Relaxed point defects in CaPd6As4 (P-6m2)

Each is one defect in a periodic cell, named by the atoms that it adds and removes. Nearby atoms may have rearranged, and its site needn't be the most stable one. Unless it was free, the lattice is the bulk crystal's, which may come from another functional.

One Ca vacancy (As24Ca5Pd36), relaxed in r2SCAN:
65
Lattice="7.3957 0 -7.8507 -3.6979 6.4049 -7.8507 3.6979 6.4049 7.8507" pbc="T T T"
Ca 3.698 6.405 -11.818
As 3.715 4.03 -9.836
Pd 1.513 5.121 -9.831
Pd 5.902 5.154 -9.831
As 1.633 7.577 -9.836
As 5.746 7.607 -9.836
Pd 3.679 8.939 -9.831
Pd 2.277 2.955 -7.851
Pd 5.143 2.973 -7.864
As 0.025 4.255 -7.851
Ca 3.698 6.405 -7.858
Pd 0.003 6.87 -7.864
Pd 5.947 9.372 -7.864
As 5.403 1.155 -5.962
As -1.701 7.553 -5.962
As 7.391 10.507 -5.962
Pd 7.401 2.562 -5.911
As 3.716 4.021 -5.887
Pd -1.482 5.12 -5.911
Pd 1.512 5.119 -5.884
Pd 5.905 5.154 -5.884
As 1.624 7.581 -5.887
As 5.754 7.612 -5.887
Pd 3.677 8.941 -5.884
Pd 5.175 11.533 -5.911
Pd 5.137 2.928 -3.974
Pd -0.033 6.897 -3.974
Pd 5.989 9.39 -3.974
Pd 3.698 0.457 -3.925
Pd 2.259 2.928 -3.877
As 0.003 4.271 -3.925
As 7.393 4.271 -3.925
Ca 3.698 6.405 -3.925
Pd 7.429 6.897 -3.877
Pd -1.453 9.379 -3.925
Pd 1.406 9.39 -3.877
Pd 8.849 9.379 -3.925
As 3.698 10.672 -3.925
As 3.68 4.021 -1.964
Pd 5.884 5.119 -1.967
Pd 1.491 5.154 -1.967
As 1.642 7.612 -1.964
As 5.771 7.581 -1.964
Pd 3.718 8.941 -1.967
As 1.992 1.155 -1.889
Pd -0.005 2.562 -1.94
Pd 8.878 5.12 -1.94
As 9.097 7.553 -1.889
As 0.005 10.507 -1.889
Pd 2.221 11.533 -1.94
Pd 2.253 2.973 0.013
Pd 5.119 2.955 0
As 0 4.299 0
As 7.37 4.255 0
Ca 3.698 6.405 0.007
Pd 0 6.899 0
Pd 7.392 6.87 0.013
Pd 1.448 9.372 0.013
As 3.681 4.03 1.985
Pd 5.883 5.121 1.98
Pd 1.494 5.154 1.98
As 1.65 7.607 1.985
As 5.763 7.577 1.985
Pd 3.717 8.939 1.98
Ca 3.698 6.405 3.967
